Relaxed crystal structures

Rb2ZnI4 (P21/m), relaxed in HSEsol:
{"group": "P2_1/m", "cell": {"a": 7.698, "b": 8.154, "c": 10.203, "beta": 109.44}, "sites": [["Rb", "2e", 0.2014, 0.25, 0.0415], ["Rb", "2e", 0.2831, 0.25, 0.58], ["Zn", "2e", 0.7966, 0.25, 0.2117], ["I", "2e", 0.5835, 0.25, 0.3615], ["I", "2e", 0.6251, 0.25, 0.9445], ["I", "4f", 0.0149, 0.5027, 0.2735]]}

Rb2ZnF4 (I4/mmm), relaxed in HSEsol:
{"group": "I4/mmm", "cell": {"a": 4.105, "c": 13.558}, "sites": [["Rb", "4e", 0, 0, 0.3544], ["Zn", "2a", 0, 0, 0], ["F", "4c", 0, 0.5, 0], ["F", "4e", 0, 0, 0.147]]}

Rb2TaO3F (I4mm), relaxed in HSEsol:
{"group": "I4mm", "cell": {"a": 3.958, "c": 14.387}, "sites": [["Rb", "2a", 0, 0, 0.348], ["Rb", "2a", 0, 0, 0.6579], ["Ta", "2a", 0, 0, 0.0088], ["O", "4b", 0, 0.5, -0.0062], ["O", "2a", 0, 0, 0.1349], ["F", "2a", 0, 0, 0.8558]]}

Rb2WO4 (C2/m), relaxed in HSEsol:
{"group": "C2/m", "cell": {"a": 12.756, "b": 6.25, "c": 7.811, "beta": 115.96}, "sites": [["Rb", "4i", 0.5101, 0, 0.2357], ["Rb", "4i", 0.8442, 0, 0.254], ["W", "4i", 0.1748, 0, 0.2243], ["O", "4i", 0.3263, 0, 0.3763], ["O", "4i", 0.0908, 0, 0.3545], ["O", "8j", 0.1425, 0.231, 0.0797]]}

Rb4Hf5O12 (P-3m1), relaxed in HSEsol:
{"group": "P-3m1", "cell": {"a": 5.804, "c": 10.326}, "sites": [["Rb", "2d", "2/3", "1/3", 0.1188], ["Rb", "2c", 0, 0, 0.3312], ["Hf", "1a", 0, 0, 0], ["Hf", "2d", "1/3", "2/3", 0.2157], ["Hf", "2d", "1/3", "2/3", 0.5228], ["O", "6i", 0.1653, 0.8347, 0.1211], ["O", "6i", 0.4894, 0.5106, 0.3785]]}

RbLuHfO4 (R3m), relaxed in HSEsol:
{"group": "R3m", "cell": {"a": 3.455, "c": 28.125}, "sites": [["Rb", "3a", 0, 0, 0], ["Lu", "3a", 0, 0, 0.7785], ["Hf", "3a", 0, 0, 0.2179], ["O", "3a", 0, 0, 0.4048], ["O", "3a", 0, 0, 0.1449], ["O", "3a", 0, 0, 0.8661], ["O", "3a", 0, 0, 0.5913]]}

RbLuHfO4 (P2/m), relaxed in HSEsol:
{"group": "P2/m", "cell": {"a": 5.978, "b": 3.45, "c": 9.571, "beta": 102.15}, "sites": [["Rb", "1a", 0, 0, 0], ["Rb", "1e", 0.5, 0.5, 0], ["Lu", "2m", 0.7818, 0, 0.3373], ["Hf", "2n", 0.2806, 0.5, 0.3465], ["O", "2m", 0.3924, 0, 0.2201], ["O", "2n", 0.9292, 0.5, 0.2208], ["O", "2m", 0.151, 0, 0.4195], ["O", "2n", 0.6308, 0.5, 0.4179]]}

RbLuHfO4 (Pnma), relaxed in HSEsol:
{"group": "Pnma", "cell": {"a": 10.396, "b": 3.271, "c": 11.625}, "sites": [["Rb", "4c", 0.7542, 0.25, 0.6478], ["Lu", "4c", 0.4255, 0.25, 0.1066], ["Hf", "4c", 0.4317, 0.25, 0.6114], ["O", "4c", 0.1944, 0.25, 0.1346], ["O", "4c", 0.1054, 0.25, 0.49], ["O", "4c", 0.5143, 0.25, 0.769], ["O", "4c", 0.4437, 0.25, 0.4307]]}

RbLuHfO4 (Pmc21), relaxed in HSEsol:
{"group": "Pmc2_1", "cell": {"a": 3.267, "b": 11.677, "c": 10.266}, "sites": [["Rb", "2a", 0, 0.397, 0.754], ["Rb", "2b", 0.5, 0.0976, 0.2483], ["Lu", "2a", 0, 0.8584, 0.4268], ["Lu", "2a", 0, 0.3606, 0.4262], ["Hf", "2b", 0.5, 0.6442, 0.5814], ["Hf", "2b", 0.5, 0.1411, 0.5692], ["O", "2a", 0, 0.8829, 0.2038], ["O", "2a", 0, 0.2457, 0.1133], ["O", "2a", 0, 0.5368, 0.5253], ["O", "2a", 0, 0.1709, 0.4454], ["O", "2b", 0.5, 0.6099, 0.7814], ["O", "2b", 0.5, 0.2644, 0.9087], ["O", "2b", 0.5, 0.9754, 0.4905], ["O", "2b", 0.5, 0.3158, 0.5597]]}

RbLuHfO4 (P21/c), relaxed in HSEsol:
{"group": "P2_1/c", "cell": {"a": 6.577, "b": 11.612, "c": 10.227, "beta": 89.96}, "sites": [["Rb", "4e", 0.1254, 0.6469, 0.7517], ["Rb", "4e", 0.6215, 0.6515, 0.7531], ["Lu", "4e", 0.1254, 0.1109, 0.4232], ["Hf", "4e", 0.6269, 0.1043, 0.4233], ["Lu", "4e", 0.1261, 0.6098, 0.4242], ["Hf", "4e", 0.6265, 0.609, 0.4311], ["O", "4e", 0.1433, 0.1385, 0.2064], ["O", "4e", 0.6072, 0.133, 0.2164], ["O", "4e", 0.1329, 0.494, 0.1073], ["O", "4e", 0.6188, 0.4885, 0.0986], ["O", "4e", 0.1442, 0.784, 0.5191], ["O", "4e", 0.6057, 0.7775, 0.515], ["O", "4e", 0.1336, 0.4216, 0.4458], ["O", "4e", 0.6183, 0.4313, 0.4413]]}

Rb3Lu(PO4)2 (P-3m1), relaxed in HSEsol:
{"group": "P-3m1", "cell": {"a": 5.606, "c": 8.024}, "sites": [["Lu", "1a", 0, 0, 0], ["Rb", "1b", 0, 0, 0.5], ["Rb", "2d", "1/3", "2/3", 0.7463], ["P", "2d", "1/3", "2/3", 0.2234], ["O", "2d", "1/3", "2/3", 0.4111], ["O", "6i", 0.1839, 0.8161, 0.1574]]}

RbLuHfO4 (Pmmn), relaxed in HSEsol:
{"group": "Pmmn", "origin": 2, "cell": {"a": 6.49, "b": 13.348, "c": 5.664}, "sites": [["Rb", "2a", 0.25, 0.25, 0.0304], ["Rb", "2b", 0.25, 0.75, 0.3607], ["Lu", "4e", 0.25, 0.991, -0.0021], ["Hf", "4d", 0, 0, 0.5], ["O", "4e", 0.25, 0.0747, 0.3407], ["O", "4e", 0.25, 0.9204, 0.6461], ["O", "8g", 0.0055, 0.0788, 0.8162]]}

RbLuHfO4 (Pbcm), relaxed in HSEsol:
{"group": "Pbcm", "cell": {"a": 6.532, "b": 5.638, "c": 13.523}, "sites": [["Rb", "4d", 0.2082, 0.8936, 0.25], ["Lu", "4c", 0.1253, 0.25, 0], ["Hf", "4c", 0.6247, 0.25, 0], ["O", "8e", 0.1376, 0.5963, 0.0787], ["O", "8e", 0.6148, 0.5732, 0.0756]]}

RbLuHfO4 (Pmma), relaxed in HSEsol:
{"group": "Pmma", "cell": {"a": 13.239, "b": 3.274, "c": 5.661}, "sites": [["Rb", "2e", 0.25, 0, 0.6625], ["Lu", "2a", 0, 0, 0], ["Hf", "2d", 0, 0.5, 0.5], ["O", "4i", 0.0778, 0, 0.3507], ["O", "4j", 0.0791, 0.5, 0.8146]]}
